Relaxed structures: Zn0.4375Cd0.5625Se/Hg0.375Zn0.625S0.3125Te0.6875 on Zn0.4375Cd0.5625Se(001)

Each layer is strained to the substrate's lattice, and an alloy is one quasirandom cell.

Bulk Hg0.375Zn0.625S0.3125Te0.6875, strained in its (001) plane (6 Hg, 5 S, 11 Te and 10 Zn atoms), relaxed in r2SCAN+rVV10:
32
Lattice="8.3594 0 0 0 8.3594 0 0 0 12.3889" pbc="T T T"
Zn 4.181 0.212 0.531
Zn 4.168 4.016 0.546
Hg 8.331 8.296 0.613
Zn 0.016 4.18 0.654
Te 2.108 4.217 2.145
Te 6.26 4.205 2.15
Te 2.205 8.335 2.268
Te 6.137 8.357 2.296
Zn 2.164 6.221 3.795
Zn 6.2 6.235 3.81
Hg 1.941 2.153 3.975
Hg 6.391 2.151 4.06
Te 0.02 6.291 5.313
Te 4.168 6.015 5.446
S 0.027 2.145 5.64
Te 4.135 2.212 5.682
Hg 0.115 0.074 7.145
Hg 4.057 8.212 7.057
Hg 0.053 4.203 7.191
Zn 4.174 4.168 7.372
S 6.139 4.143 8.641
S 2.24 4.18 8.678
S 2.131 0.04 8.78
Te 6.237 0.023 8.762
Zn 2.168 6.283 9.853
Zn 2.269 2.12 9.975
Zn 6.199 6.06 9.96
Zn 6.077 2.286 10.112
Te 0.029 6.109 11.33
Te 0.025 2.197 11.385
S 4.151 2.133 11.503
Te 4.158 6.276 11.552

A superlattice of the two layers (14 Cd, 9 Hg, 6 S, 24 Se, 18 Te and 25 Zn atoms), relaxed in r2SCAN:
96
Lattice="8.3594 0 0 0 8.3594 0 0 0 36.279" pbc="T T T"
Zn 0.011 0.12 0.611
Zn 0.005 4.078 0.652
Cd 4.162 8.284 0.834
Cd 4.137 4.237 0.971
Se 6.437 8.347 2.117
Se 1.919 0.093 2.19
Se 6.452 4.2 2.191
Se 1.873 4.092 2.28
Zn 2.007 2.057 3.656
Cd 6.323 2.063 3.716
Cd 1.976 6.308 3.713
Cd 6.387 6.306 3.75
Se 4.038 2.089 5.036
Se 0.126 1.96 5.225
Se 4.173 6.272 5.167
Se 0.014 6.383 5.435
Cd 4.128 0.043 6.71
Cd 0.038 4.103 6.722
Cd 4.115 4.137 6.704
Zn 0.05 0.059 6.763
Se 6.379 0.128 8.114
Se 6.263 4.074 8.227
Se 1.977 0.001 8.256
Se 2.072 4.188 8.363
Zn 2.026 2.066 9.602
Zn 6.348 2.067 9.596
Zn 2.019 6.301 9.637
Cd 6.362 6.314 9.616
Se 4.186 2.033 10.775
Se 4.075 6.314 10.926
Se 0.011 2.082 11.039
Se 0.129 6.279 11.192
Cd 4.132 4.117 12.336
Zn 0.052 0.053 12.466
Cd 4.124 0.058 12.479
Zn 0.051 4.128 12.452
Se 6.375 0.023 13.82
Se 6.344 4.152 13.757
Se 2.024 4.036 13.916
Se 1.981 0.14 13.988
Cd 2.103 6.245 15.346
Cd 6.237 6.247 15.32
Zn 2.064 2.117 15.442
Cd 6.271 2.11 15.411
Se 4.074 2.088 16.9
Se 0.091 2.164 16.875
Se 8.338 6.162 16.86
Se 4.183 6.276 16.969
Zn 8.348 4.18 18.229
Zn 4.146 0.018 18.28
Zn 4.18 4.16 18.283
Hg 8.357 8.321 18.401
Te 6.291 4.196 19.822
Te 2.059 4.269 19.78
Te 2.211 8.306 20.024
Te 6.125 8.318 20
Zn 2.11 6.187 21.513
Zn 6.245 6.197 21.497
Hg 1.954 2.214 21.603
Hg 6.363 2.142 21.722
Te 0.008 6.286 23.04
Te 4.172 5.997 23.085
S 0.029 2.138 23.264
Te 4.119 2.21 23.33
Hg 4.07 8.199 24.679
Hg 0.131 0.11 24.821
Hg 0.066 4.159 24.856
Zn 4.175 4.17 25.006
S 6.134 4.132 26.26
S 2.252 4.17 26.309
S 2.156 0.042 26.411
Te 6.231 0.022 26.397
Zn 2.179 6.278 27.468
Zn 2.287 2.12 27.608
Zn 6.191 6.046 27.571
Zn 6.067 2.29 27.728
Te 0.034 6.092 28.905
Te 0.028 2.219 28.958
S 4.154 2.143 29.127
Te 4.159 6.268 29.167
Zn 4.183 0.212 30.518
Hg 8.313 8.302 30.512
Zn 4.157 4.021 30.568
Zn 0.066 4.181 30.629
Te 6.298 4.238 32.098
Te 2.106 4.218 32.177
Te 2.159 8.34 32.183
Te 6.168 8.343 32.225
Zn 6.296 6.247 33.773
Zn 2.107 6.283 33.765
Hg 6.45 2.16 33.928
Hg 1.906 2.092 33.953
Te 4.189 6.217 35.288
Te 0.029 6.269 35.376
Te 4.185 2.13 35.51
S 8.352 2.108 35.668
